Relaxed structures: P63/mmc Lu(10-10) on Fm-3m CaS(100)

5 cells of Lu(10-10) on 6 of CaS(100), with [2-423] along [01-3]; the film is strained by +2.7% and −1.2% in the plane and −0.9% along its normal. The learned potential PET-MAD placed the film on the substrate, for up to three pairs of terminations. DFT then relaxed up to 6 Å on each side of the interface, with the rest of the substrate held and the rest of the film rigid, and the same atoms of each slab alone.

The interface (Ca42Lu40S42), relaxed in r2SCAN+rVV10:
124
Lattice="4.0193 8.0386 0 -8.0386 8.0386 0 0 0 43.2" pbc="T T F"
S -2.006 2.008 7
S -6.026 6.027 7
S -2.006 6.027 7
S 2.013 6.027 7
S -6.026 10.046 7
S -2.006 10.046 7
Ca -4.016 4.017 7.082
Ca 0.003 4.017 7.082
Ca -8.035 8.036 7.082
Ca -4.016 8.036 7.082
Ca 0.003 8.036 7.082
Ca -4.016 12.055 7.082
Ca -2.007 2.009 9.84
Ca -6.027 6.028 9.84
Ca -2.007 6.028 9.84
Ca 2.012 6.028 9.84
Ca -6.027 10.047 9.84
Ca -2.007 10.047 9.84
S 0 -0.001 9.875
S -4.019 4.019 9.875
S 0 4.019 9.875
S -4.019 8.038 9.875
S 0 8.038 9.875
S -4.019 12.057 9.875
Ca 0 0 12.698
S -2.01 2.01 12.698
Ca -4.019 4.019 12.698
Ca 0 4.019 12.698
S -6.029 6.029 12.698
S -2.01 6.029 12.698
S 2.01 6.029 12.698
Ca -4.019 8.039 12.698
Ca 0 8.039 12.698
S -6.029 10.048 12.698
S -2.01 10.048 12.698
Ca -4.019 12.058 12.698
S 0 0 15.54
Ca -2.01 2.01 15.54
S -4.019 4.019 15.54
S 0 4.019 15.54
Ca -6.029 6.029 15.54
Ca -2.01 6.029 15.54
Ca 2.01 6.029 15.54
S -4.019 8.039 15.54
S 0 8.039 15.54
Ca -6.029 10.048 15.54
Ca -2.01 10.048 15.54
S -4.019 12.058 15.54
Ca 0 0 18.382
S -2.01 2.01 18.382
Ca -4.019 4.019 18.382
Ca 0 4.019 18.382
S -6.029 6.029 18.382
S -2.01 6.029 18.382
S 2.01 6.029 18.382
Ca -4.019 8.039 18.382
Ca 0 8.039 18.382
S -6.029 10.048 18.382
S -2.01 10.048 18.382
Ca -4.019 12.058 18.382
S -0.02 0.047 21.145
S 0.047 3.958 21.191
Ca -1.953 6.009 21.191
Ca 1.99 6.029 21.188
S -3.987 8.022 21.228
S -0.014 8.065 21.246
Ca -5.98 10.015 21.208
Ca 1.972 10.071 21.226
S -0.028 12.084 21.186
Ca -2.054 14.088 21.214
Ca -2.021 10.057 21.256
S -4.037 12.038 21.275
Ca 3.863 8.095 23.836
Ca -4.066 4.175 23.903
Ca 0.156 3.872 23.96
S -1.876 5.869 23.976
S 1.967 6.057 23.956
S -6.151 6.184 24.015
Ca -3.897 7.837 24.01
S -2.07 2.098 24.148
Ca -0.041 8.077 24.136
Ca -4.031 12.147 24.177
S -2.029 10.123 24.282
S -5.925 9.817 24.508
Lu -1.527 5.025 26.588
Lu 1.877 6.229 26.639
Lu -6.658 7.719 26.557
Lu -3.804 9.622 26.781
Lu -0.752 10.933 26.796
Lu 2.264 9.597 27.086
Lu 1.378 3.051 27.432
Lu -4.146 6.331 27.761
Lu -0.921 7.945 27.785
Lu -3.385 12.685 27.795
Lu 3.474 7.218 29.436
Lu -2.958 3.818 29.488
Lu 0.237 5.447 29.531
Lu -5.432 8.779 29.55
Lu -2.21 10.3 29.672
Lu -0.185 2.302 30.438
Lu -2.548 7.053 30.541
Lu 0.682 8.692 30.482
Lu -5.039 11.989 30.495
Lu -1.789 13.566 30.529
Lu -1.383 4.697 32.579
Lu 1.832 6.304 32.579
Lu -7.01 7.912 32.579
Lu -3.795 9.52 32.579
Lu -0.579 11.127 32.579
Lu 1.436 3.092 33.518
Lu -4.191 6.307 33.518
Lu -0.975 7.915 33.518
Lu 2.24 9.523 33.518
Lu -3.387 12.738 33.518
Lu -2.993 3.891 35.412
Lu 0.223 5.499 35.412
Lu 3.438 7.107 35.412
Lu -5.404 8.715 35.412
Lu -2.189 10.322 35.412
Lu -0.18 2.283 36.358
Lu -2.591 7.106 36.358
Lu 0.624 8.714 36.358
Lu -5.003 11.929 36.358
Lu -1.787 13.537 36.358

The strained slab of P63/mmc Lu(10-10) alone (Lu40), relaxed in r2SCAN+rVV10:
40
Lattice="4.0193 8.0386 0 -8.0386 8.0386 0 0 0 23.04" pbc="T T F"
Lu -1.368 4.69 6.575
Lu 1.848 6.297 6.576
Lu -6.995 7.905 6.576
Lu -3.779 9.512 6.576
Lu -0.564 11.12 6.575
Lu 1.446 3.082 7.605
Lu -4.181 6.297 7.606
Lu -0.965 7.905 7.606
Lu 2.25 9.513 7.605
Lu -3.377 12.728 7.605
Lu -2.975 3.886 9.454
Lu 0.24 5.494 9.454
Lu 3.455 7.101 9.454
Lu -5.387 8.709 9.454
Lu -2.171 10.317 9.455
Lu -0.161 2.278 10.451
Lu -2.572 7.102 10.451
Lu 0.643 8.709 10.451
Lu -4.984 11.925 10.451
Lu -1.769 13.533 10.451
Lu -1.369 4.69 12.535
Lu 1.847 6.297 12.535
Lu -6.996 7.905 12.535
Lu -3.78 9.513 12.535
Lu -0.565 11.12 12.535
Lu 1.451 3.085 13.474
Lu -4.176 6.3 13.474
Lu -0.961 7.908 13.474
Lu 2.255 9.516 13.474
Lu -3.372 12.731 13.474
Lu -2.978 3.884 15.367
Lu 0.237 5.492 15.367
Lu 3.453 7.1 15.367
Lu -5.39 8.708 15.367
Lu -2.174 10.315 15.367
Lu -0.165 2.276 16.314
Lu -2.577 7.099 16.314
Lu 0.639 8.707 16.314
Lu -4.988 11.922 16.314
Lu -1.773 13.53 16.314
